Relaxed point defects in Pr5NiPb3 (P63/mcm)

Each is one defect in a periodic cell, named by the atoms that it adds and removes. Nearby atoms may have rearranged, and its site needn't be the most stable one. Unless it was free, the lattice is the bulk crystal's, which may come from another functional.

One Ni vacancy (Ni5Pb18Pr30, net moment 3.3 μB), relaxed in r2SCAN:
53
Lattice="-9.5093 0 0 4.7546 -8.2353 0 0 0 21.2026" pbc="T T T"
Pr 0 -5.49 0
Pr -4.755 -2.745 0
Pb -2.871 -4.972 1.741
Pb 1.884 -3.263 1.741
Pb -3.768 0 1.741
Pr 3.613 -6.257 1.784
Pr -1.142 -1.978 1.784
Pr -7.226 0 1.784
Pr 0 -5.49 3.53
Pr -4.755 -2.745 3.53
Ni 0 0 3.573
Pr -3.607 -6.248 5.282
Pb 2.861 -4.956 5.285
Pb -1.893 -3.279 5.285
Pr 1.148 -1.988 5.282
Pb -5.722 0 5.285
Pr -2.295 0 5.282
Ni 0 0 7.027
Pr 0 -5.49 7.063
Pr -4.755 -2.745 7.063
Pr 3.618 -6.267 8.823
Pb -2.855 -4.945 8.834
Pb 1.9 -3.291 8.834
Pr -1.137 -1.969 8.823
Pr -7.236 0 8.823
Pb -3.8 0 8.834
Pr 0 -5.49 10.601
Pr -4.755 -2.745 10.601
Ni 0 0 10.601
Pr -3.618 -6.267 12.38
Pb 2.855 -4.945 12.368
Pb -1.9 -3.291 12.368
Pr 1.137 -1.969 12.38
Pb -5.709 0 12.368
Pr -2.273 0 12.38
Pr 0 -5.49 14.14
Pr -4.755 -2.745 14.14
Ni 0 0 14.175
Pr 3.607 -6.248 15.921
Pb -2.861 -4.956 15.918
Pb 1.893 -3.279 15.918
Pr -1.148 -1.988 15.921
Pr -7.214 0 15.921
Pb -3.787 0 15.918
Ni 0 0 17.63
Pr 0 -5.49 17.673
Pr -4.755 -2.745 17.673
Pr -3.613 -6.257 19.419
Pr 1.142 -1.978 19.419
Pr -2.284 0 19.419
Pb 2.871 -4.972 19.461
Pb -1.884 -3.263 19.461
Pb -5.742 0 19.461
